Relaxed structures: GeSb4STe6

In GeSb4STe6, every Sb atom was replaced by Sc or As. Each began in the structure of GeSb4STe6, and the atoms and the lattice relaxed within its symmetry.

GeSb4STe6 (P-3m1), relaxed in LDA (VASP):
{"group": "P-3m1", "cell": {"a": 4.182, "c": 22.779}, "sites": [["Ge", "1a", 0, 0, 0], ["S", "1b", 0, 0, 0.5], ["Sb", "2d", "1/3", "2/3", 0.1611], ["Sb", "2d", "1/3", "2/3", 0.4305], ["Te", "2c", 0, 0, 0.2371], ["Te", "2d", "1/3", "2/3", 0.6455], ["Te", "2d", "1/3", "2/3", 0.9267]]}

GeAs4STe6 (P-3m1), relaxed in LDA (VASP):
{"group": "P-3m1", "cell": {"a": 3.984, "c": 22.058}, "sites": [["As", "2d", "1/3", "2/3", 0.1637], ["As", "2d", "1/3", "2/3", 0.4338], ["Ge", "1a", 0, 0, 0], ["S", "1b", 0, 0, 0.5], ["Te", "2c", 0, 0, 0.2357], ["Te", "2d", "1/3", "2/3", 0.6385], ["Te", "2d", "1/3", "2/3", 0.9203]]}

GeAs4STe6 (P-3m1), held on the lattice of GeSb4STe6, relaxed in r2SCAN+rVV10 (our DFT code):
{"group": "P-3m1", "cell": {"a": 4.216, "c": 23.715}, "sites": [["As", "2d", "1/3", "2/3", 0.1512], ["As", "2d", "1/3", "2/3", 0.4374], ["Ge", "1a", 0, 0, 0], ["S", "1b", 0, 0, 0.5], ["Te", "2c", 0, 0, 0.2151], ["Te", "2d", "1/3", "2/3", 0.6269], ["Te", "2d", "1/3", "2/3", 0.9268]]}

GeAs4STe6 (P-3m1), held on the lattice of GeSb4STe6, relaxed in rVV10 (our DFT code):
{"group": "P-3m1", "cell": {"a": 4.314, "c": 23.658}, "sites": [["As", "2d", "1/3", "2/3", 0.1577], ["As", "2d", "1/3", "2/3", 0.4343], ["Ge", "1a", 0, 0, 0], ["S", "1b", 0, 0, 0.5], ["Te", "2c", 0, 0, 0.2228], ["Te", "2d", "1/3", "2/3", 0.6313], ["Te", "2d", "1/3", "2/3", 0.9236]]}
